Relaxed surfaces of Zn3Mg7As10Cs10 (Pmm2)

Miller indices refer to the conventional cell with roughly a = 22.1 Å, b = 5.5 Å, c = 7.7 Å. A slab's termination, or an adsorbate's site, needn't be the most stable one. Unless it was free, the lattice is the bulk crystal's, which may come from another functional.

A (510) slab (50 As, 50 Cs, 35 Mg and 15 Zn atoms), relaxed in r2SCAN+rVV10 with the first 60 atoms held:
150
Lattice="7.6261 0 0 0 36.6462 0 0 0 32.3465" pbc="T T F"
Cs 5.047 3.529 13.485
Mg 3.81 7.227 13.53
Cs 5.154 10.891 13.528
As 6.392 14.507 13.463
Mg 3.81 14.555 13.527
Zn 3.808 21.885 13.529
As 6.264 21.864 13.501
Cs 5.05 25.499 13.461
Mg 3.841 29.214 13.528
As 6.397 29.214 13.528
Zn 3.808 36.543 13.528
As 6.392 7.275 13.593
Cs 5.047 18.253 13.572
Cs 5.05 32.929 13.595
As 6.264 36.564 13.555
As 2.58 1.178 15.233
Cs 1.233 12.171 15.231
As 2.577 23.167 15.233
Mg 7.619 23.178 15.249
Mg 7.625 1.233 15.305
Cs 1.233 4.928 15.346
As 2.455 8.55 15.288
Zn 7.624 8.55 15.288
As 2.58 15.921 15.344
Mg 7.625 15.867 15.272
Cs 1.341 19.531 15.272
Cs 1.276 26.873 15.288
As 2.577 30.579 15.344
Mg 7.619 30.567 15.328
Cs 1.341 34.214 15.305
Mg 3.81 2.545 17.05
Cs 5.154 6.208 17.049
As 6.392 9.824 16.984
Mg 3.81 9.872 17.047
Zn 3.808 17.202 17.049
As 6.264 17.182 17.021
Cs 5.05 20.816 16.981
Mg 3.841 24.531 17.049
As 6.397 24.531 17.049
Zn 3.808 31.86 17.048
Cs 5.047 35.493 17.005
As 6.392 2.592 17.114
Cs 5.047 13.57 17.092
Cs 5.05 28.247 17.116
As 6.264 31.881 17.076
As 2.455 3.867 18.809
Zn 7.624 3.867 18.809
Cs 1.233 7.488 18.751
Mg 7.625 11.184 18.793
Cs 1.341 14.849 18.793
As 2.577 18.484 18.754
Mg 7.619 18.495 18.769
Cs 1.276 22.19 18.809
Mg 7.619 25.885 18.849
Cs 1.341 29.531 18.825
As 2.58 33.142 18.753
Mg 7.625 33.196 18.825
Cs 1.233 0.246 18.867
As 2.58 11.238 18.865
As 2.577 25.896 18.864
Cs 2.361 6.905 7.238
Cs 2.234 28.913 7.388
Cs 1.75 36.455 7.638
Cs 1.528 21.639 7.657
Cs 1.465 14.418 7.815
As 2.745 32.365 8.105
As 2.771 3.164 8.212
As 2.753 10.289 8.154
As 2.558 17.756 8.187
As 2.712 25.075 8.228
Mg 0.5 33.061 8.718
Mg 0.529 11.035 8.793
Mg 0.463 25.855 8.819
Mg 0.565 3.976 8.924
Zn 0.504 18.414 8.907
Cs 5.209 15.574 9.842
Cs 5.161 0.95 9.947
Cs 5.214 8.18 9.891
Mg 3.744 11.876 9.887
Mg 3.72 19.234 9.914
Cs 5.111 22.931 9.903
Zn 3.626 26.51 9.942
Cs 5.189 30.173 9.866
Mg 3.744 33.88 9.904
Zn 3.685 4.552 9.953
As 6.311 19.253 10.037
As 6.328 11.996 10.146
As 6.116 26.53 10.105
As 6.163 4.547 10.184
As 6.301 33.85 10.153
As 2.577 5.925 11.64
As 2.56 27.911 11.639
As 2.474 13.307 11.66
Mg 0.034 20.602 11.749
Mg 7.612 27.892 11.695
Mg 0.007 5.943 11.767
Zn 0.033 13.275 11.752
As 2.606 20.634 11.782
Mg 0.022 35.278 11.79
As 2.597 35.318 11.752
Cs 1.39 2.173 11.912
Cs 1.287 9.539 11.932
Cs 1.268 16.807 11.883
Cs 1.378 24.152 11.874
Cs 1.326 31.485 11.87
Cs 5.194 1.597 20.441
Cs 5.079 8.93 20.444
Cs 5.086 16.186 20.367
Cs 5.097 30.887 20.412
Cs 5.094 23.616 20.457
Mg 3.848 5.134 20.566
As 6.421 5.114 20.552
Zn 3.835 12.462 20.582
Mg 3.883 19.792 20.572
As 6.43 19.794 20.637
Zn 3.842 27.135 20.581
Mg 3.807 34.478 20.59
As 6.273 12.424 20.668
As 6.281 27.126 20.709
As 6.378 34.502 20.709
As 2.467 13.72 22.173
As 2.509 28.421 22.186
As 2.316 35.858 22.176
As 2.498 6.489 22.274
As 2.499 21.17 22.255
Cs 1.311 2.804 22.431
Mg 7.534 6.504 22.422
Mg 7.512 13.873 22.443
Zn 7.457 35.893 22.401
Cs 1.377 10.162 22.478
Cs 1.363 17.525 22.486
Mg 7.532 21.217 22.472
Cs 1.397 24.858 22.52
Mg 7.553 28.558 22.474
Cs 1.391 32.241 22.465
Zn 4.316 7.317 23.415
Zn 4.317 22.008 23.402
Mg 4.327 36.475 23.441
Mg 4.313 14.658 23.499
Mg 4.342 29.382 23.534
As 6.532 0.67 24.115
As 6.497 15.508 24.125
As 6.366 7.97 24.155
As 6.346 22.698 24.177
As 6.552 30.144 24.201
Cs 5.272 11.295 24.544
Cs 5.27 26.025 24.559
Cs 5.326 4.09 24.67
Cs 5.336 18.861 24.769
Cs 6.146 33.541 25.082
